Relaxed surfaces of Ti6CO2 (P-31m)

Miller indices refer to the conventional cell with roughly a = 5.2 Å, c = 4.8 Å. A slab's termination, or an adsorbate's site, needn't be the most stable one. Unless it was free, the lattice is the bulk crystal's, which may come from another functional.

A (0001) slab (2 C, 4 O and 12 Ti atoms), relaxed in RPBE:
18
Lattice="5.243 0 0 -2.6215 4.5406 0 0 0 24.3869" pbc="T T F"
O 2.622 1.514 7.632
Ti 3.466 0.051 8.62
Ti 0.933 1.513 8.62
Ti 3.466 2.976 8.62
C 0 0 9.755
Ti 1.745 0 10.954
Ti -0.873 1.511 10.954
Ti 1.749 3.03 10.954
O 2.622 1.514 12.186
O 0 3.027 12.201
Ti 3.498 0 13.433
Ti 0.872 1.511 13.433
Ti -1.749 3.03 13.433
C 0 0 14.631
Ti -0.844 1.565 15.767
Ti 1.689 3.027 15.767
Ti -0.844 4.489 15.767
O 0 3.027 16.755

A (0001) slab with H added as an adsorbate (6 C, 1 H, 12 O and 36 Ti atoms), relaxed in RPBE with the first 30 atoms held:
55
Lattice="0 9.0812 0 -7.8645 4.5406 0 0 0 24.3869" pbc="T T F"
O -2.622 1.514 6.382
O -5.243 6.054 6.382
O 0 6.054 6.382
Ti -1.777 2.976 7.37
Ti -4.399 4.592 7.37
Ti -6.932 6.054 7.37
Ti -1.689 6.054 7.37
Ti -4.399 7.517 7.37
Ti -7.02 9.132 7.37
Ti -1.777 9.132 7.37
Ti -4.31 10.595 7.37
Ti -7.02 12.057 7.37
C 0 0 8.505
C -2.622 4.541 8.505
C -5.243 9.081 8.505
Ti -0.873 1.511 9.704
Ti -3.494 3.03 9.704
Ti -6.12 4.541 9.704
Ti -0.877 4.541 9.704
Ti -3.494 6.051 9.704
Ti -6.115 7.57 9.704
Ti -0.872 7.57 9.704
Ti -3.498 9.081 9.704
Ti -6.116 10.592 9.704
O -2.622 1.514 10.936
O -5.243 6.054 10.936
O 0 6.054 10.936
O -5.243 3.027 10.951
O 0 3.027 10.951
O -2.622 7.568 10.951
Ti -1.751 3.034 12.184
Ti -4.373 4.537 12.19
Ti -6.992 6.059 12.19
Ti -1.746 6.056 12.187
Ti -4.365 7.567 12.19
Ti -6.993 9.082 12.188
Ti -1.741 9.08 12.184
Ti -4.374 10.589 12.183
Ti -6.99 12.106 12.188
C -2.614 4.54 13.409
C -5.247 9.089 13.41
C -0.005 9.075 13.409
Ti -0.853 1.589 14.498
Ti -3.572 3.008 14.498
Ti -6.093 4.511 14.495
Ti -0.808 4.507 14.497
Ti -3.481 6.09 14.495
Ti -0.935 7.525 14.495
Ti -6.155 7.562 14.496
Ti -3.44 9.024 14.498
Ti -6.123 10.669 14.497
O -0.036 3.021 15.495
H -5.242 6.053 15.473
O -2.606 7.601 15.495
O -5.221 12.08 15.495

A (0001) slab with H added as an adsorbate (6 C, 1 H, 12 O and 36 Ti atoms), relaxed in RPBE with the first 30 atoms held:
55
Lattice="0 9.0812 0 -7.8645 4.5406 0 0 0 24.3869" pbc="T T F"
O -2.622 1.514 6.382
O -5.243 6.054 6.382
O 0 6.054 6.382
Ti -1.777 2.976 7.37
Ti -4.399 4.592 7.37
Ti -6.932 6.054 7.37
Ti -1.689 6.054 7.37
Ti -4.399 7.517 7.37
Ti -7.02 9.132 7.37
Ti -1.777 9.132 7.37
Ti -4.31 10.595 7.37
Ti -7.02 12.057 7.37
C 0 0 8.505
C -2.622 4.541 8.505
C -5.243 9.081 8.505
Ti -0.873 1.511 9.704
Ti -3.494 3.03 9.704
Ti -6.12 4.541 9.704
Ti -0.877 4.541 9.704
Ti -3.494 6.051 9.704
Ti -6.115 7.57 9.704
Ti -0.872 7.57 9.704
Ti -3.498 9.081 9.704
Ti -6.116 10.592 9.704
O -2.622 1.514 10.936
O -5.243 6.054 10.936
O 0 6.054 10.936
O -5.243 3.027 10.951
O 0 3.027 10.951
O -2.622 7.568 10.951
Ti -1.742 3.017 12.162
Ti -4.345 4.537 12.174
Ti -6.994 6.05 12.176
Ti -1.753 6.064 12.16
Ti -4.369 7.545 12.202
Ti -6.951 9.078 12.179
Ti -1.722 9.086 12.188
Ti -4.376 10.593 12.199
Ti -6.989 12.088 12.202
C -7.833 4.528 13.4
C -2.582 4.516 13.381
C -5.214 9.041 13.457
Ti -0.786 4.71 14.422
Ti -0.722 1.58 14.545
Ti -6.039 4.597 14.518
Ti -3.394 6.121 14.478
Ti -3.392 9.178 14.468
Ti -6.036 10.695 14.478
Ti -3.568 3.118 14.592
Ti -6.289 7.602 14.553
Ti -0.986 7.674 14.603
O -5.279 3.09 15.51
O -0.24 3.259 15.486
H -6.768 5.94 15.52
O -2.732 7.655 15.505

A (11-21) slab (8 C, 16 O and 48 Ti atoms), relaxed in RPBE:
72
Lattice="7.1378 0 0 -2.722 14.0137 0 0 0 23.9219" pbc="T T F"
C -2.559 13.947 8.094
O 0.839 13.041 8.234
O 0.248 3.798 8.347
O -1.078 10.599 8.257
Ti -1.132 12.644 8.335
O 2.224 6.051 8.356
Ti 3.287 1.139 8.519
Ti 5.31 3.575 8.498
Ti 0.143 5.849 8.541
Ti 2.052 8.119 8.452
Ti 3.961 10.429 8.478
Ti 0.478 1.783 8.736
Ti 2.832 13.217 8.691
Ti 2.382 3.984 8.795
Ti 4.263 6.198 8.819
Ti -0.862 8.605 8.786
Ti 1.024 10.865 8.772
C 3.82 2.746 9.651
C 2.487 9.704 9.673
Ti 5.278 1.549 10.6
Ti 3.938 8.51 10.628
Ti -1.231 10.83 10.593
Ti 0.663 13.161 10.564
Ti 0.11 3.882 10.662
Ti 2.019 6.151 10.69
O 2.809 13.423 10.75
O 0.281 1.734 10.791
Ti -2.188 13.613 10.828
O 4.152 6.403 10.877
O -1.087 8.687 10.853
Ti 2.397 1.993 11.026
Ti -0.87 6.572 11.049
Ti 1.031 8.893 10.971
Ti 2.983 11.303 10.95
Ti 4.304 4.274 11.052
C -0.808 12.447 11.882
C 0.576 5.399 12.04
Ti 0.093 1.839 12.896
Ti 0.638 11.273 12.873
Ti 2.602 13.571 12.87
Ti 3.923 6.542 12.972
Ti -1.263 8.953 12.951
O 2.754 11.442 13.045
O 2.21 2.098 13.131
Ti 1.956 4.233 13.094
O 0.856 9.158 13.069
O 4.097 4.422 13.172
Ti -2.25 11.695 13.232
Ti 4.35 2.283 13.321
Ti 0.999 7.015 13.329
Ti 2.968 9.336 13.294
Ti -0.342 13.963 13.26
Ti -0.895 4.684 13.358
C 4.419 8.141 14.249
C 5.808 1.086 14.271
Ti -1.256 6.981 15.15
Ti 0.63 9.24 15.136
Ti 2.643 11.647 15.103
Ti -2.614 13.862 15.126
Ti 2.012 2.049 15.186
Ti 4.074 4.629 15.231
Ti 4.318 0.256 15.423
Ti 6.341 2.692 15.403
Ti 2.945 7.416 15.444
Ti -0.375 11.997 15.381
Ti 4.854 9.726 15.47
O 2.243 0.034 15.575
Ti 0.9 5.201 15.587
O 4.682 11.795 15.566
O 6.067 4.804 15.688
O 0.846 7.247 15.665
C 2.327 3.899 15.828

A (11-21) slab with H added as an adsorbate (8 C, 1 H, 16 O and 48 Ti atoms), relaxed in RPBE with the first 37 atoms held:
73
Lattice="7.1378 0 0 -2.722 14.0137 0 0 0 23.9219" pbc="T T F"
C -2.559 13.947 6.844
O -1.078 10.599 7.007
O 0.839 13.041 6.984
O 0.248 3.798 7.097
O 2.224 6.051 7.106
Ti -1.132 12.644 7.085
Ti 5.31 3.575 7.248
Ti 2.052 8.119 7.202
Ti 3.961 10.429 7.228
Ti 3.287 1.139 7.269
Ti 0.143 5.849 7.291
Ti 2.832 13.217 7.441
Ti 0.478 1.783 7.486
Ti 2.382 3.984 7.545
Ti -0.862 8.605 7.536
Ti 1.024 10.865 7.522
Ti 4.263 6.198 7.569
C 3.82 2.746 8.401
C 2.487 9.704 8.423
Ti -1.231 10.83 9.343
Ti 0.663 13.161 9.314
Ti 5.278 1.549 9.35
Ti 0.11 3.882 9.412
Ti 2.019 6.151 9.44
Ti 3.938 8.51 9.378
O 0.281 1.734 9.541
O 2.809 13.423 9.5
O 4.152 6.403 9.627
O -1.087 8.687 9.603
Ti -2.188 13.613 9.578
Ti 1.031 8.893 9.721
Ti 2.983 11.303 9.7
Ti 2.397 1.993 9.776
Ti 4.304 4.274 9.802
Ti -0.87 6.572 9.799
C -0.808 12.447 10.632
C 0.576 5.399 10.79
Ti 0.102 1.843 11.642
Ti 0.633 11.277 11.639
Ti 2.607 13.575 11.618
Ti 3.921 6.547 11.724
Ti -1.276 8.946 11.691
Ti 1.96 4.236 11.837
O 0.847 9.155 11.825
O 2.753 11.444 11.793
O 2.216 2.097 11.882
O 4.1 4.425 11.922
Ti 2.958 9.333 12.047
Ti -2.246 11.7 11.993
Ti -0.33 13.963 12.012
Ti 4.352 2.289 12.068
Ti -0.895 4.684 12.105
Ti 0.996 7.013 12.081
C 5.814 1.095 13.009
C 4.41 8.147 13.01
Ti 2.668 11.67 13.843
Ti 2.021 2.059 13.939
Ti -1.258 6.979 13.892
Ti 0.601 9.242 13.877
Ti -2.611 13.876 13.865
Ti 4.078 4.627 13.982
Ti 6.346 2.695 14.15
Ti 4.335 0.265 14.174
Ti 2.931 7.418 14.194
Ti 4.885 9.721 14.218
Ti -0.383 12.022 14.192
O 2.262 0.039 14.312
Ti 0.902 5.198 14.332
O 4.672 11.815 14.312
O 6.068 4.808 14.443
O 0.844 7.241 14.406
C 2.334 3.903 14.594
H -0.507 10.273 15.071

A (11-21) slab with H added as an adsorbate (8 C, 1 H, 16 O and 48 Ti atoms), relaxed in RPBE with the first 37 atoms held:
73
Lattice="7.1378 0 0 -2.722 14.0137 0 0 0 23.9219" pbc="T T F"
C -2.559 13.947 6.844
O -1.078 10.599 7.007
O 0.839 13.041 6.984
O 0.248 3.798 7.097
O 2.224 6.051 7.106
Ti -1.132 12.644 7.085
Ti 5.31 3.575 7.248
Ti 2.052 8.119 7.202
Ti 3.961 10.429 7.228
Ti 3.287 1.139 7.269
Ti 0.143 5.849 7.291
Ti 2.832 13.217 7.441
Ti 0.478 1.783 7.486
Ti 2.382 3.984 7.545
Ti -0.862 8.605 7.536
Ti 1.024 10.865 7.522
Ti 4.263 6.198 7.569
C 3.82 2.746 8.401
C 2.487 9.704 8.423
Ti -1.231 10.83 9.343
Ti 0.663 13.161 9.314
Ti 5.278 1.549 9.35
Ti 0.11 3.882 9.412
Ti 2.019 6.151 9.44
Ti 3.938 8.51 9.378
O 0.281 1.734 9.541
O 2.809 13.423 9.5
O 4.152 6.403 9.627
O -1.087 8.687 9.603
Ti -2.188 13.613 9.578
Ti 1.031 8.893 9.721
Ti 2.983 11.303 9.7
Ti 2.397 1.993 9.776
Ti 4.304 4.274 9.802
Ti -0.87 6.572 9.799
C -0.808 12.447 10.632
C 0.576 5.399 10.79
Ti 0.099 1.831 11.645
Ti 0.645 11.266 11.613
Ti 2.601 13.572 11.617
Ti 3.922 6.545 11.721
Ti -1.267 8.956 11.694
O 0.843 9.148 11.833
O 2.763 11.456 11.808
O 2.215 2.095 11.881
Ti 1.956 4.233 11.852
O 4.097 4.425 11.923
Ti 2.957 9.344 12.03
Ti -2.245 11.694 11.985
Ti -0.331 13.961 12.014
Ti 4.355 2.286 12.068
Ti -0.898 4.689 12.107
Ti 0.999 7.015 12.078
C 5.812 1.087 13.021
C 4.413 8.146 12.993
Ti 2.014 2.043 13.935
Ti -1.258 6.993 13.9
Ti 0.643 9.293 13.909
Ti 2.589 11.625 13.878
Ti -2.614 13.855 13.876
Ti 4.075 4.632 13.983
Ti 6.357 2.7 14.145
Ti 4.322 0.271 14.174
Ti 2.939 7.427 14.189
Ti 4.84 9.734 14.205
Ti -0.35 11.987 14.172
O 2.247 0.025 14.329
Ti 0.899 5.217 14.333
O 4.686 11.792 14.298
O 6.071 4.813 14.439
O 0.843 7.271 14.392
C 2.318 3.902 14.558
H 1.06 10.927 14.972

A (10-10) slab (2 C, 4 O and 12 Ti atoms), relaxed in RPBE:
18
Lattice="4.8435 0 0 0 5.243 0 0 0 22.2676" pbc="T T F"
O 2.422 0 7.371
Ti 3.593 1.578 7.483
Ti 1.25 3.665 7.483
C 0 2.622 8.75
Ti 1.231 0.899 8.877
Ti 3.613 4.344 8.877
Ti 3.68 1.733 10.349
Ti 1.163 3.51 10.349
O 2.422 0 10.43
O 2.422 2.622 11.838
Ti 1.163 0.888 11.918
Ti 3.68 4.355 11.918
Ti 3.613 1.722 13.391
Ti 1.231 3.521 13.391
C 0 0 13.518
Ti 1.25 1.044 14.784
Ti 3.593 4.199 14.784
O 2.422 2.622 14.896

A (10-10) slab with H added as an adsorbate (4 C, 1 H, 8 O and 24 Ti atoms), relaxed in RPBE with the first 18 atoms held:
37
Lattice="4.8435 5.243 0 -4.8435 5.243 0 0 0 22.2676" pbc="T T F"
O -2.422 5.243 6.121
O 2.422 5.243 6.121
Ti -1.25 1.578 6.233
Ti 1.25 3.665 6.233
Ti -1.25 6.821 6.233
Ti 1.25 8.908 6.233
C 0 2.622 7.5
C 0 7.865 7.5
Ti -1.231 4.344 7.627
Ti 3.613 4.344 7.627
Ti -3.613 6.142 7.627
Ti 1.231 6.142 7.627
Ti -1.163 1.733 9.099
Ti 1.163 3.51 9.099
Ti -1.163 6.976 9.099
Ti 1.163 8.753 9.099
O -2.422 5.243 9.18
O 2.422 5.243 9.18
O 2.421 2.62 10.623
O 2.421 7.863 10.572
Ti -1.161 4.358 10.672
Ti 3.675 4.354 10.669
Ti -3.679 6.131 10.668
Ti 1.158 6.126 10.673
Ti -1.234 1.74 12.111
Ti 1.231 8.747 12.112
Ti 1.222 3.523 12.169
C 4.841 5.243 12.243
Ti -1.228 6.959 12.169
C -0.003 5.241 12.27
Ti -1.254 4.191 13.528
Ti 1.246 6.291 13.527
O 2.42 2.621 13.629
Ti 3.681 4.228 13.626
Ti -3.686 6.256 13.625
O 2.422 7.861 13.666
H 0 10.484 14.813

A (10-10) slab with H added as an adsorbate (4 C, 1 H, 8 O and 24 Ti atoms), relaxed in RPBE with the first 18 atoms held:
37
Lattice="4.8435 5.243 0 -4.8435 5.243 0 0 0 22.2676" pbc="T T F"
O -2.422 5.243 6.121
O 2.422 5.243 6.121
Ti -1.25 1.578 6.233
Ti 1.25 3.665 6.233
Ti -1.25 6.821 6.233
Ti 1.25 8.908 6.233
C 0 2.622 7.5
C 0 7.865 7.5
Ti -1.231 4.344 7.627
Ti 3.613 4.344 7.627
Ti -3.613 6.142 7.627
Ti 1.231 6.142 7.627
Ti -1.163 1.733 9.099
Ti 1.163 3.51 9.099
Ti -1.163 6.976 9.099
Ti 1.163 8.753 9.099
O -2.422 5.243 9.18
O 2.422 5.243 9.18
O 2.428 2.634 10.589
O 2.416 7.852 10.589
Ti -1.17 4.345 10.667
Ti 3.682 4.364 10.669
Ti -3.673 6.141 10.667
Ti 1.161 6.122 10.669
Ti -1.217 6.965 12.148
Ti 1.217 8.764 12.148
Ti -1.222 1.746 12.152
Ti 1.222 3.497 12.152
C 0.005 0.012 12.263
C -0.005 5.231 12.263
H 0 2.622 13.4
Ti -1.299 4.227 13.52
Ti 3.574 4.227 13.523
Ti -3.544 6.259 13.52
Ti 1.27 6.259 13.523
O -2.361 7.859 13.638
O 2.361 7.87 13.638

A (0001) slab (3 C, 6 O and 18 Ti atoms), relaxed in r2SCAN:
27
Lattice="5.1845 0 0 -2.5923 4.4899 0 0 0 29.0464" pbc="T T F"
O 2.592 1.497 7.633
Ti 3.419 0.046 8.602
Ti 0.922 1.506 8.602
Ti 3.435 2.938 8.602
C 0 0 9.721
Ti 1.731 0 10.913
Ti -0.865 1.499 10.913
Ti 1.727 2.991 10.913
O 2.592 1.497 12.128
O 0 2.993 12.136
Ti 3.455 0 13.35
Ti 0.865 1.498 13.35
Ti -1.727 2.992 13.35
C 0 0 14.523
Ti 1.73 0 15.697
Ti -0.865 1.498 15.697
Ti 1.727 2.992 15.697
O 2.592 1.497 16.91
O 0 2.993 16.918
Ti 3.453 0 18.134
Ti 0.866 1.499 18.134
Ti -1.727 2.991 18.134
C 0 0 19.325
Ti -0.843 1.552 20.445
Ti 1.67 2.984 20.445
Ti -0.827 4.444 20.445
O 0 2.993 21.414

A (0001) slab (3 C, 6 O and 18 Ti atoms), relaxed in r2SCAN with the first 9 atoms held:
27
Lattice="5.1845 0 0 -2.5923 4.4899 0 0 0 27.8298" pbc="T T F"
Ti 3.454 0 12.132
Ti 0.865 1.499 12.132
Ti -1.727 2.991 12.132
C 0 0 13.307
Ti 1.73 0 14.481
Ti -0.865 1.499 14.481
Ti 1.727 2.991 14.481
O 2.592 1.497 15.698
O 0 2.993 15.698
Ti 3.508 0 7.353
Ti 0.838 1.452 7.353
Ti -1.754 3.038 7.353
C 0 0 8.534
Ti 1.737 0 9.692
Ti -0.868 1.504 9.692
Ti 1.724 2.986 9.692
O 2.592 1.497 10.915
O 0 2.993 10.915
Ti 3.453 0 16.907
Ti 0.866 1.499 16.907
Ti -1.727 2.991 16.907
C 0 0 18.155
Ti 1.815 0 19.212
Ti -0.908 1.572 19.212
Ti 1.685 2.918 19.212
O 2.592 1.497 20.134
O 0 2.993 20.134

A (10-10) slab (3 C, 6 O and 18 Ti atoms), relaxed in r2SCAN:
27
Lattice="4.7821 0 0 0 5.1845 0 0 0 26.6772" pbc="T T F"
O 2.391 0 7.413
Ti 3.542 1.566 7.478
Ti 1.24 3.618 7.478
C 0 2.592 8.731
Ti 1.199 0.877 8.868
Ti 3.583 4.308 8.868
Ti 3.624 1.72 10.327
Ti 1.158 3.464 10.327
O 2.391 0 10.386
Ti 1.168 0.88 11.846
O 2.391 2.592 11.825
Ti 3.615 4.305 11.846
C 0 0 13.339
Ti 3.6 1.727 13.339
Ti 1.182 3.457 13.339
Ti 1.168 0.88 14.831
Ti 3.615 4.305 14.831
O 2.391 2.592 14.853
O 2.391 0 16.291
Ti 3.624 1.72 16.35
Ti 1.158 3.464 16.35
Ti 1.199 0.877 17.809
Ti 3.583 4.308 17.809
C 0 2.592 17.946
Ti 3.542 1.566 19.199
Ti 1.24 3.618 19.199
O 2.391 0 19.264

A (11-21) slab (10 C, 20 O and 60 Ti atoms), relaxed in r2SCAN:
90
Lattice="7.0532 0 0 -2.6737 13.8508 0 0 0 26.0949" pbc="T T F"
C -2.519 13.769 8.075
O 0.254 3.752 8.339
O -1.052 10.478 8.298
O 0.838 12.878 8.261
O 2.197 5.982 8.364
Ti -1.104 12.49 8.351
Ti 3.25 1.111 8.486
Ti 5.259 3.529 8.45
Ti 0.14 5.78 8.498
Ti 2.024 8.024 8.461
Ti 3.93 10.317 8.495
Ti 0.474 1.752 8.706
Ti 2.813 13.052 8.689
Ti 2.353 3.936 8.779
Ti 4.221 6.131 8.785
Ti -0.827 8.503 8.776
Ti 1.026 10.742 8.784
C 3.79 2.699 9.591
C 2.478 9.587 9.669
Ti 5.227 1.516 10.55
Ti 0.674 13 10.544
Ti 0.11 3.832 10.6
Ti 2.014 6.086 10.629
Ti 3.917 8.404 10.629
Ti -1.195 10.694 10.578
O 0.277 1.699 10.735
O 2.793 13.261 10.72
O 4.116 6.325 10.824
O -1.049 8.592 10.82
Ti -2.153 13.443 10.83
Ti 2.365 1.939 10.952
Ti 4.296 4.231 10.969
Ti -0.86 6.515 10.989
Ti 1.037 8.79 10.976
Ti 2.961 11.171 10.954
C -0.774 12.293 11.866
C 0.563 5.353 11.957
Ti 0.105 1.853 12.825
Ti 0.653 11.11 12.84
Ti 2.583 13.402 12.82
Ti 1.994 4.172 12.894
Ti 3.899 6.471 12.912
Ti -1.242 8.793 12.913
O 2.194 2.08 13.035
O 2.75 11.297 13.035
O 4.091 4.376 13.06
O 0.862 9.01 13.06
Ti 4.291 2.284 13.201
Ti -2.2 11.514 13.182
Ti -0.288 13.836 13.183
Ti -0.873 4.603 13.27
Ti 1.028 6.905 13.275
Ti 2.958 9.197 13.255
C 5.722 1.103 14.138
C 4.385 8.014 14.229
Ti 1.989 2.225 15.126
Ti 3.92 4.517 15.143
Ti 0.65 9.136 15.141
Ti 2.574 11.517 15.119
Ti -2.582 13.792 15.105
O 2.169 0.132 15.271
Ti -1.289 6.864 15.265
O 4.66 11.715 15.275
O 6.008 4.757 15.36
O 0.818 7.046 15.375
Ti 4.271 0.37 15.465
Ti 6.174 2.624 15.495
Ti 1.058 4.94 15.545
Ti 4.806 9.613 15.517
Ti -0.305 11.903 15.466
Ti 2.937 7.307 15.551
C 1.133 10.72 16.426
C 2.495 3.757 16.503
Ti 2.064 0.325 17.31
Ti 3.932 2.52 17.316
Ti 2.585 9.565 17.311
Ti 4.439 11.804 17.319
Ti 5.811 4.704 17.388
Ti 0.798 7.255 17.406
Ti 6.145 0.676 17.596
Ti 1.026 2.927 17.645
Ti 3.035 5.345 17.608
Ti -0.319 9.99 17.6
Ti 1.588 12.283 17.634
O 4.088 0.474 17.731
Ti 4.715 7.817 17.744
O 6.031 2.704 17.756
O 2.773 7.428 17.834
O 4.663 9.829 17.797
C -0.923 6.538 18.02

A (10-11) slab (4 C, 8 O and 24 Ti atoms), relaxed in r2SCAN with the first 15 atoms held:
36
Lattice="5.1845 0 0 2.5923 6.5596 0 0 0 27.2202" pbc="T T F"
Ti 1.727 2.295 11.139
C 2.592 0.413 11.427
Ti 6.05 5.091 11.716
O 5.185 3.181 11.973
Ti 4.323 1.269 12.231
Ti 3.458 4.069 12.804
Ti 1.727 0.243 13.324
Ti 6.046 3.043 13.897
O 5.185 1.132 14.155
Ti 6.912 5.781 14.412
C 2.592 3.899 14.7
Ti 3.458 2.017 14.989
O 2.592 0.107 15.246
Ti 4.323 4.756 15.504
Ti 0.865 0.996 16.077
Ti 3.432 2.62 7.602
O 2.394 0.853 7.654
C 5.244 3.546 8
Ti 4.326 5.421 8.03
Ti 0.767 1.614 8.547
O 2.57 6.252 8.686
Ti 1.756 4.356 8.961
Ti 3.421 0.545 9.487
Ti 4.302 3.311 10.068
Ti 3.463 6.107 10.651
O 2.585 4.2 10.88
Ti 1.708 3.766 16.582
Ti 6.065 6.541 17.165
O 5.144 4.657 17.429
Ti 4.321 2.722 17.756
C 5.227 0.83 17.993
Ti 3.401 5.501 18.261
O 2.607 3.616 18.561
Ti 1.768 1.739 18.652
Ti 6.156 4.535 19.156
Ti 4.277 0.622 19.712

A (21-31) slab (7 C, 14 O and 42 Ti atoms), relaxed in r2SCAN with the first 23 atoms held:
63
Lattice="7.0532 0 0 2.4741 9.8684 0 0 0 25.7563" pbc="T T F"
O 5.432 0.203 10.815
Ti 0.473 0.451 10.939
Ti 3.904 7.577 11.221
Ti 8.098 8.074 11.475
Ti 2.001 5.332 11.757
O 4.095 5.58 11.881
Ti 6.19 5.825 12.009
C 4.38 9.391 12.148
Ti 7.149 3.088 12.287
O 2.19 3.333 12.415
Ti 4.284 3.581 12.539
Ti 5.241 0.839 12.821
Ti 2.381 1.336 13.075
Ti 5.812 8.463 13.357
O 7.906 8.71 13.481
Ti 2.947 8.955 13.608
C 5.716 2.653 13.747
Ti 3.906 6.218 13.886
O 6.001 6.464 14.014
Ti 8.095 6.711 14.138
Ti 1.998 3.969 14.42
Ti 6.192 4.466 14.674
Ti 7.149 1.724 14.956
O 7.296 3.676 7.472
Ti 5.328 3.649 7.659
Ti 2.172 3.96 7.788
C 2.552 9.858 7.973
Ti 3.329 1.393 8.152
Ti 7.471 1.89 8.348
O 5.984 9.193 8.476
Ti 4.043 8.872 8.675
C 3.786 3.245 8.876
Ti 7.943 9.413 8.875
O 4.062 6.963 9.137
Ti 2.025 6.724 9.216
Ti 6.172 7.214 9.419
Ti 7.167 4.411 9.606
Ti 4.258 5.034 9.85
Ti 5.201 2.235 10.131
O 7.318 2.417 10.313
Ti 2.367 2.727 10.392
C 7.59 6.235 10.51
Ti 5.793 9.827 10.676
O 2.173 1.955 15.054
Ti 4.273 2.229 15.205
C 2.509 5.802 15.396
Ti 7.715 9.319 15.514
O 2.764 9.621 15.565
Ti 4.882 9.829 15.753
Ti 5.836 7.002 16.056
Ti 2.915 7.648 16.296
Ti 3.92 4.794 16.486
Ti 8.054 5.341 16.716
O 6.036 5.036 16.752
Ti 2.069 2.626 16.987
C 6.297 8.809 17.017
Ti 6.132 3.072 17.174
O 4.094 2.857 17.361
Ti 7.143 0.409 17.49
Ti 4.271 0.836 17.76
Ti 7.92 8.154 18.116
Ti 4.757 8.501 18.244
O 2.781 8.537 18.4

A (2-1-12) slab (6 C, 12 O and 36 Ti atoms), relaxed in r2SCAN:
54
Lattice="7.0532 0 0 0 8.9799 0 0 0 24.0459" pbc="T T F"
C 5.263 4.49 7.413
Ti 3.766 0 7.51
Ti 3.698 3.047 7.514
Ti 3.698 5.933 7.514
O 1.681 3.013 7.707
O 1.681 5.966 7.707
Ti 6.673 3.031 7.907
Ti 6.673 5.949 7.907
Ti 6.429 0 8.042
Ti 1.782 1.485 9.069
Ti 1.775 4.49 9.135
Ti 1.782 7.495 9.069
C 3.207 0 9.427
O 6.751 1.514 9.353
O 6.751 7.465 9.353
Ti 4.656 1.519 9.65
Ti 4.656 7.461 9.65
Ti 4.677 4.49 9.654
Ti 6.944 0 10.823
Ti 6.968 2.971 10.844
Ti 6.968 6.009 10.844
O 4.877 2.999 11.13
O 4.877 5.981 11.13
C 1.315 4.49 11.19
Ti 2.763 0 11.43
Ti 2.777 3.004 11.427
Ti 2.777 5.976 11.427
Ti 5.045 1.486 12.619
Ti 5.058 4.49 12.616
Ti 5.045 7.494 12.619
C 6.506 0 12.856
O 2.944 1.491 12.916
O 2.944 7.489 12.916
Ti 0.853 1.519 13.202
Ti 0.878 4.49 13.223
Ti 0.853 7.46 13.202
Ti 3.144 0 14.392
Ti 3.165 2.971 14.396
Ti 3.165 6.009 14.396
C 4.614 4.49 14.618
O 1.07 2.975 14.693
O 1.07 6.004 14.693
Ti 6.046 0 14.911
Ti 6.039 3.005 14.977
Ti 6.039 5.975 14.977
Ti 1.393 4.49 16.004
Ti 1.148 1.459 16.139
Ti 1.148 7.521 16.139
O 6.14 1.476 16.339
O 6.14 7.503 16.339
Ti 4.123 1.443 16.532
Ti 4.055 4.49 16.535
Ti 4.123 7.537 16.532
C 2.559 0 16.633
